Relaxed structures from a DFT study of Ge on Si's site next to interstitial F in Si (Fd-3m)

They can include metastable forms, forms that only their symmetry keeps from distorting, and reference structures, such as a clean host or a free molecule. Many lattices were held, and may come from another functional. Learned potentials proposed many of the starting structures, and made any amorphous part.

A supercell with the defect (1 F, 1 Ge and 63 Si atoms, charge -1), relaxed in r2SCAN:
65
Lattice="10.8884 0 0 0 0 10.8885 0 -10.8885 0" pbc="T T T"
Si 0.673 -10.199 0.643
Si 3.412 -2.049 0.643
Si 6.111 -10.211 0.695
Si 3.399 -7.5 0.694
Si 8.842 -7.489 0.685
Si 0.674 -4.758 0.675
Si 6.122 -4.769 0.684
Si 8.852 -2.048 0.675
Si 2.021 -0.701 1.948
Si 10.218 -8.846 2.039
Si 2.043 -6.112 2.023
Si 4.765 -3.393 2.04
Si 10.191 -3.419 2.039
Si 7.499 -0.679 2.023
Ge 4.671 -8.939 2.136
Si 7.472 -6.138 2.051
Si 8.844 -10.207 3.4
Si 0.672 -7.45 3.394
Si 6.112 -7.499 3.406
Si 3.405 -4.768 3.4
Si 8.833 -4.776 3.399
Si 0.668 -2.055 3.367
Si 6.161 -2.05 3.394
Si 3.237 -10.374 3.568
F 2.168 -0.559 4.635
Si 2.019 -8.758 4.786
Si 7.499 -8.83 4.76
Si 4.781 -6.113 4.761
Si 10.201 -6.112 4.763
Si 2.051 -3.405 4.754
Si 7.498 -3.409 4.763
Si 4.854 -0.702 4.786
Si 10.207 -0.672 4.755
Si 0.664 -10.172 6.141
Si 6.16 -10.2 6.133
Si 3.41 -7.451 6.133
Si 8.851 -7.481 6.131
Si 0.688 -4.76 6.115
Si 6.13 -4.76 6.131
Si 3.439 -2.058 6.14
Si 8.851 -2.034 6.116
Si 4.766 -8.845 7.477
Si 10.189 -8.843 7.504
Si 2.041 -6.112 7.491
Si 7.486 -6.125 7.486
Si 4.768 -3.422 7.504
Si 10.216 -3.394 7.476
Si 2.05 -0.673 7.486
Si 7.498 -0.681 7.491
Si 3.404 -10.207 8.85
Si 0.673 -7.48 8.842
Si 8.851 -4.76 8.841
Si 0.688 -2.034 8.842
Si 6.131 -2.049 8.842
Si 8.831 -10.204 8.861
Si 6.121 -7.489 8.854
Si 3.406 -4.779 8.86
Si 7.471 -8.855 10.224
Si 2.044 -8.829 10.194
Si 4.755 -6.139 10.224
Si 10.207 -6.123 10.207
Si 2.043 -3.409 10.194
Si 7.488 -3.403 10.207
Si 4.782 -0.678 10.194
Si 10.201 -0.679 10.194

A supercell with the defect (1 F, 1 Ge and 215 Si atoms, charge -1), relaxed in PBEsol:
217
Lattice="16.3327 0 0 0 0 16.3327 0 -16.3327 0" pbc="T T T"
Si 6.126 -15.652 0.681
Si 0.715 -15.645 0.691
Si 11.559 -15.627 0.689
Si 3.412 -12.927 0.683
Si 8.843 -12.927 0.687
Si 14.298 -12.895 0.691
Si 0.685 -10.2 0.683
Si 6.123 -10.205 0.682
Si 11.567 -10.205 0.681
Si 3.406 -7.487 0.682
Si 8.847 -7.485 0.679
Si 14.292 -7.485 0.681
Si 0.684 -4.768 0.686
Si 6.126 -4.764 0.679
Si 11.576 -4.768 0.675
Si 14.317 -2.052 0.689
Si 3.406 -2.044 0.681
Si 8.843 -2.035 0.675
Si 4.767 -14.292 2.044
Si 15.649 -14.294 2.034
Si 2.043 -11.569 2.04
Si 7.482 -11.565 2.041
Si 4.763 -8.847 2.044
Si 10.207 -8.844 2.042
Si 15.652 -8.845 2.044
Si 2.045 -6.129 2.041
Si 7.489 -6.122 2.04
Si 12.931 -6.125 2.044
Si 4.767 -3.404 2.042
Si 10.216 -3.395 2.033
Si 7.485 -0.68 2.044
Si 12.933 -0.678 2.049
Si 10.191 -14.29 2.056
Si 12.927 -11.557 2.054
Si 15.653 -3.419 2.056
Si 2.053 -0.684 2.054
Si 3.409 -15.655 3.411
Si 14.29 -15.654 3.409
Si 8.834 -15.647 3.414
Si 0.678 -12.933 3.397
Si 6.124 -12.93 3.406
Si 11.56 -12.927 3.406
Si 3.401 -10.21 3.405
Si 8.845 -10.207 3.403
Si 14.288 -10.201 3.411
Si 0.681 -7.487 3.406
Si 6.126 -7.484 3.401
Si 11.569 -7.485 3.403
Si 3.403 -4.765 3.403
Si 8.853 -4.757 3.395
Si 14.297 -4.777 3.414
Si 0.683 -2.051 3.406
Si 6.125 -2.041 3.403
Si 11.574 -2.037 3.407
Si 2.042 -14.29 4.762
Si 7.477 -14.291 4.773
Si 12.93 -14.285 4.763
Si 4.762 -11.569 4.766
Si 10.207 -11.565 4.767
Si 15.654 -11.569 4.762
Si 2.041 -8.849 4.766
Si 7.485 -8.845 4.764
Si 12.928 -8.842 4.768
Si 4.765 -6.125 4.763
Si 10.208 -6.121 4.76
Si 15.652 -6.134 4.773
Si 2.046 -3.404 4.767
Si 7.49 -3.402 4.76
Si 12.932 -3.405 4.763
Si 4.768 -0.682 4.768
Si 10.205 -0.679 4.763
Si 15.658 -0.68 4.763
Si 0.683 -15.653 6.125
Si 6.118 -15.651 6.131
Si 11.569 -15.651 6.122
Si 3.4 -12.931 6.128
Si 8.843 -12.929 6.126
Si 14.29 -12.928 6.125
Si 0.68 -10.211 6.128
Si 6.123 -10.208 6.126
Si 11.566 -10.204 6.125
Si 3.403 -7.488 6.126
Si 8.847 -7.484 6.123
Si 14.292 -7.493 6.131
Si 0.682 -4.768 6.125
Si 6.127 -4.764 6.122
Si 11.571 -4.764 6.123
Si 3.407 -2.044 6.125
Si 8.847 -2.04 6.124
Si 14.293 -2.042 6.122
Si 4.759 -14.292 7.49
Si 10.206 -14.289 7.482
Si 15.653 -14.291 7.484
Si 2.039 -11.572 7.491
Si 7.483 -11.568 7.488
Si 12.93 -11.562 7.482
Si 15.652 -8.851 7.49
Si 4.763 -8.848 7.488
Si 10.206 -8.845 7.485
Si 2.043 -6.127 7.488
Si 7.487 -6.123 7.485
Si 12.931 -6.127 7.481
Si 4.766 -3.404 7.485
Si 10.209 -3.402 7.483
Si 15.654 -3.404 7.482
Si 2.048 -0.68 7.482
Si 7.483 -0.68 7.481
Si 12.932 -0.678 7.483
Si 8.84 -15.652 8.839
Si 14.292 -15.651 8.847
Si 6.121 -12.929 8.849
Si 11.567 -12.923 8.837
Si 3.401 -10.21 8.85
Si 8.844 -10.207 8.848
Si 14.293 -10.211 8.85
Si 0.681 -7.489 8.849
Si 6.125 -7.486 8.847
Si 11.569 -7.485 8.843
Si 3.404 -4.766 8.848
Si 8.848 -4.763 8.847
Si 14.292 -4.771 8.839
Si 0.687 -2.044 8.837
Si 6.125 -2.042 8.843
Si 11.569 -2.041 8.844
Si 3.399 -15.651 8.85
Si 0.677 -12.934 8.854
Si 2.035 -14.299 10.215
Si 7.487 -14.289 10.207
Si 12.93 -14.274 10.195
Si 4.759 -11.571 10.212
Si 10.208 -11.567 10.206
Si 15.644 -11.575 10.215
Si 2.04 -8.851 10.212
Si 7.484 -8.846 10.209
Si 12.931 -8.843 10.202
Si 4.764 -6.126 10.209
Si 10.21 -6.126 10.204
Si 15.654 -6.124 10.207
Si 2.044 -3.402 10.206
Si 7.484 -3.401 10.204
Si 12.931 -3.414 10.195
Si 4.767 -0.68 10.202
Si 10.196 -0.68 10.195
Si 15.669 -0.68 10.195
Si 11.559 -15.641 11.532
Si 14.302 -2.051 11.532
Si 0.674 -15.653 11.576
Si 6.124 -15.652 11.566
Si 3.395 -12.932 11.573
Si 8.851 -12.932 11.571
Si 14.29 -12.936 11.575
Si 0.678 -10.215 11.573
Si 6.122 -10.209 11.571
Si 11.566 -10.198 11.563
Si 3.402 -7.489 11.571
Si 8.845 -7.484 11.569
Si 14.292 -7.487 11.566
Si 0.678 -4.759 11.571
Si 6.127 -4.766 11.569
Si 11.564 -4.765 11.567
Si 3.413 -2.045 11.563
Si 8.846 -2.047 11.567
Si 12.911 -0.7 12.842
Si 4.764 -14.291 12.929
Si 10.215 -14.292 12.932
Si 2.036 -11.574 12.94
Si 7.487 -11.569 12.928
Si 12.93 -11.556 12.914
Si 4.761 -8.849 12.933
Si 10.206 -8.843 12.929
Si 15.653 -8.847 12.929
Si 2.042 -6.124 12.928
Si 7.48 -6.131 12.932
Si 12.932 -6.124 12.924
Si 4.768 -3.405 12.929
Si 10.196 -3.415 12.929
Si 15.651 -3.396 12.931
Si 2.054 -0.681 12.914
Si 7.486 -0.678 12.924
Ge 15.569 -14.374 13.014
Si 3.402 -15.652 14.29
Si 8.84 -15.651 14.291
Si 0.675 -12.936 14.293
Si 6.123 -12.927 14.291
Si 11.558 -12.893 14.282
Si 3.4 -10.211 14.291
Si 8.838 -10.199 14.291
Si 14.291 -10.208 14.291
Si 0.683 -7.488 14.291
Si 6.121 -7.49 14.291
Si 11.569 -7.483 14.289
Si 3.411 -4.773 14.292
Si 8.839 -4.772 14.288
Si 14.292 -4.771 14.291
Si 0.717 -2.052 14.282
Si 6.127 -2.041 14.289
Si 11.563 -2.047 14.264
Si 14.144 -15.799 14.438
F 13.033 -0.578 15.545
Si 12.935 -3.412 15.647
Si 10.199 -0.676 15.647
Si 2.053 -14.277 15.652
Si 7.485 -14.285 15.651
Si 12.907 -14.207 15.674
Si 4.767 -11.564 15.652
Si 10.194 -11.556 15.652
Si 15.666 -11.558 15.652
Si 2.047 -8.845 15.652
Si 7.482 -8.842 15.653
Si 12.931 -8.845 15.65
Si 4.768 -6.129 15.653
Si 10.207 -6.124 15.651
Si 15.658 -6.126 15.651
Si 2.055 -3.416 15.652
Si 7.487 -3.404 15.651
Si 4.766 -0.68 15.65
Si 15.736 -0.704 15.673

A supercell with the defect (1 F, 1 Ge and 215 Si atoms, charge -1), relaxed in RPBE:
217
Lattice="16.3327 0 0 0 0 16.3327 0 -16.3327 0" pbc="T T T"
Si 6.126 -15.652 0.681
Si 0.713 -15.647 0.691
Si 11.556 -15.629 0.692
Si 3.412 -12.927 0.683
Si 8.842 -12.926 0.687
Si 14.296 -12.898 0.691
Si 0.685 -10.2 0.684
Si 6.123 -10.205 0.682
Si 11.567 -10.205 0.681
Si 3.406 -7.488 0.682
Si 8.846 -7.485 0.679
Si 14.292 -7.485 0.681
Si 0.684 -4.769 0.687
Si 6.125 -4.765 0.679
Si 11.574 -4.771 0.677
Si 14.315 -2.055 0.692
Si 3.405 -2.044 0.681
Si 8.84 -2.037 0.677
Si 4.767 -14.292 2.045
Si 15.649 -14.295 2.035
Si 2.043 -11.569 2.041
Si 7.481 -11.565 2.041
Si 4.763 -8.847 2.043
Si 10.206 -8.845 2.042
Si 15.652 -8.845 2.044
Si 2.045 -6.129 2.041
Si 7.488 -6.122 2.04
Si 12.931 -6.126 2.045
Si 4.766 -3.404 2.042
Si 10.215 -3.395 2.033
Si 7.485 -0.68 2.045
Si 10.191 -14.288 2.056
Si 12.926 -11.558 2.053
Si 15.655 -3.419 2.056
Si 2.053 -0.684 2.054
Si 12.932 -0.679 2.056
Si 3.409 -15.655 3.41
Si 14.29 -15.653 3.411
Si 8.835 -15.647 3.413
Si 0.677 -12.934 3.398
Si 6.124 -12.93 3.406
Si 11.56 -12.927 3.406
Si 3.402 -10.21 3.405
Si 8.845 -10.207 3.403
Si 14.288 -10.202 3.41
Si 0.681 -7.487 3.405
Si 6.125 -7.484 3.402
Si 11.569 -7.486 3.404
Si 3.403 -4.765 3.403
Si 8.853 -4.758 3.395
Si 14.297 -4.776 3.413
Si 0.683 -2.051 3.406
Si 6.125 -2.041 3.404
Si 11.572 -2.039 3.41
Si 2.042 -14.29 4.762
Si 7.478 -14.291 4.772
Si 12.93 -14.285 4.763
Si 4.762 -11.569 4.766
Si 10.206 -11.565 4.767
Si 15.653 -11.569 4.762
Si 2.041 -8.849 4.766
Si 7.485 -8.845 4.764
Si 12.928 -8.843 4.768
Si 4.764 -6.125 4.764
Si 10.208 -6.121 4.761
Si 15.653 -6.133 4.771
Si 2.046 -3.404 4.767
Si 7.489 -3.402 4.761
Si 12.932 -3.406 4.764
Si 4.768 -0.682 4.768
Si 10.204 -0.679 4.764
Si 15.658 -0.681 4.763
Si 0.683 -15.653 6.126
Si 6.12 -15.652 6.13
Si 11.568 -15.651 6.123
Si 3.4 -12.931 6.127
Si 8.843 -12.929 6.125
Si 14.29 -12.927 6.125
Si 0.68 -10.21 6.127
Si 6.123 -10.207 6.126
Si 11.566 -10.204 6.125
Si 3.403 -7.487 6.126
Si 8.847 -7.483 6.123
Si 14.292 -7.491 6.129
Si 0.682 -4.768 6.125
Si 6.126 -4.764 6.123
Si 11.57 -4.764 6.125
Si 3.406 -2.044 6.126
Si 8.845 -2.04 6.125
Si 14.293 -2.042 6.123
Si 4.761 -14.291 7.488
Si 10.206 -14.289 7.482
Si 15.653 -14.29 7.484
Si 2.039 -11.571 7.49
Si 7.484 -11.568 7.487
Si 12.93 -11.562 7.482
Si 4.763 -8.847 7.488
Si 10.206 -8.845 7.485
Si 15.652 -8.849 7.488
Si 2.043 -6.127 7.488
Si 7.486 -6.123 7.485
Si 12.931 -6.127 7.482
Si 4.766 -3.404 7.486
Si 10.208 -3.402 7.483
Si 15.654 -3.405 7.482
Si 2.048 -0.68 7.482
Si 7.483 -0.68 7.482
Si 12.932 -0.678 7.483
Si 3.402 -15.651 8.848
Si 8.841 -15.652 8.84
Si 14.292 -15.651 8.847
Si 6.122 -12.929 8.849
Si 11.566 -12.923 8.836
Si 3.401 -10.21 8.849
Si 8.844 -10.207 8.848
Si 14.292 -10.208 8.848
Si 0.681 -7.489 8.849
Si 6.125 -7.486 8.847
Si 11.568 -7.485 8.843
Si 3.404 -4.766 8.848
Si 8.847 -4.763 8.847
Si 14.292 -4.77 8.84
Si 0.687 -2.045 8.836
Si 6.125 -2.042 8.843
Si 11.569 -2.041 8.844
Si 0.678 -12.933 8.852
Si 2.04 -14.297 10.21
Si 7.487 -14.289 10.207
Si 12.928 -14.275 10.194
Si 4.761 -11.571 10.211
Si 10.208 -11.567 10.206
Si 15.646 -11.57 10.21
Si 2.04 -8.85 10.211
Si 7.484 -8.846 10.209
Si 12.93 -8.843 10.202
Si 4.764 -6.126 10.209
Si 10.21 -6.126 10.204
Si 15.654 -6.124 10.207
Si 2.044 -3.403 10.206
Si 7.484 -3.401 10.205
Si 12.931 -3.413 10.197
Si 4.767 -0.68 10.202
Si 10.198 -0.68 10.197
Si 15.668 -0.683 10.194
Si 11.561 -15.643 11.536
Si 14.301 -2.05 11.535
Si 0.685 -15.659 11.566
Si 6.124 -15.652 11.566
Si 3.398 -12.932 11.572
Si 8.851 -12.933 11.571
Si 14.285 -12.926 11.566
Si 0.678 -10.213 11.572
Si 6.123 -10.209 11.57
Si 11.565 -10.197 11.563
Si 3.402 -7.488 11.57
Si 8.844 -7.483 11.569
Si 14.291 -7.487 11.566
Si 0.678 -4.76 11.571
Si 6.127 -4.766 11.569
Si 11.563 -4.765 11.566
Si 3.414 -2.046 11.563
Si 8.845 -2.047 11.567
Si 12.912 -0.7 12.85
Si 4.765 -14.291 12.929
Si 10.214 -14.293 12.932
Si 2.04 -11.571 12.937
Si 7.487 -11.569 12.928
Si 12.927 -11.555 12.916
Si 4.763 -8.849 12.932
Si 10.205 -8.842 12.929
Si 15.652 -8.846 12.929
Si 2.042 -6.124 12.929
Si 7.48 -6.13 12.932
Si 12.932 -6.125 12.924
Si 4.768 -3.406 12.929
Si 10.195 -3.415 12.928
Si 15.65 -3.396 12.932
Si 2.056 -0.684 12.915
Si 7.486 -0.679 12.924
Ge 15.584 -14.36 12.998
Si 3.403 -15.652 14.29
Si 8.838 -15.651 14.291
Si 0.683 -12.928 14.298
Si 6.123 -12.927 14.291
Si 11.559 -12.896 14.284
Si 3.402 -10.208 14.29
Si 8.839 -10.2 14.292
Si 14.291 -10.208 14.291
Si 0.683 -7.488 14.291
Si 6.121 -7.49 14.291
Si 11.569 -7.484 14.289
Si 3.41 -4.772 14.292
Si 8.839 -4.772 14.288
Si 14.292 -4.773 14.291
Si 0.715 -2.052 14.283
Si 11.56 -2.051 14.267
Si 6.127 -2.042 14.289
Si 14.165 -15.778 14.418
Si 12.934 -3.418 15.649
Si 10.193 -0.677 15.648
F 13.022 -0.589 15.562
Si 2.053 -14.279 15.654
Si 7.484 -14.285 15.651
Si 12.908 -14.213 15.673
Si 4.766 -11.564 15.652
Si 10.195 -11.557 15.652
Si 15.665 -11.558 15.654
Si 2.047 -8.846 15.652
Si 7.482 -8.843 15.653
Si 12.931 -8.845 15.651
Si 4.768 -6.129 15.654
Si 10.206 -6.125 15.652
Si 15.658 -6.127 15.651
Si 2.054 -3.416 15.652
Si 7.485 -3.405 15.652
Si 4.766 -0.68 15.651
Si 15.73 -0.703 15.673
